Relaxed structures from a DFT study of gaseous NBr2; name: nitrogen dibromide

They can include metastable forms and fragments. An ion may have rearranged or come apart. Learned potentials proposed many of the starting structures.

The neutral form of NBr2 (2 Br and 1 N atoms, doublet), relaxed in ωB97X-D3(BJ):
3
pbc="F F F"
N -0.284 0.383 -0.499
Br -0.971 0.214 1.196
Br 1.255 -0.598 -0.696

The cation of NBr2 (2 Br and 1 N atoms, charge +1, singlet), relaxed in ωB97X-D3(BJ):
3
pbc="F F F"
N -0.229 0.315 -0.452
Br -1.015 0.288 1.107
Br 1.243 -0.603 -0.655

The anion of NBr2 (2 Br and 1 N atoms, charge -1, triplet), relaxed in ωB97X-D3(BJ):
3
pbc="F F F"
N 1.109 -0.101 -1.923
Br -1.33 0.12 2.316
Br 0.221 -0.019 -0.393
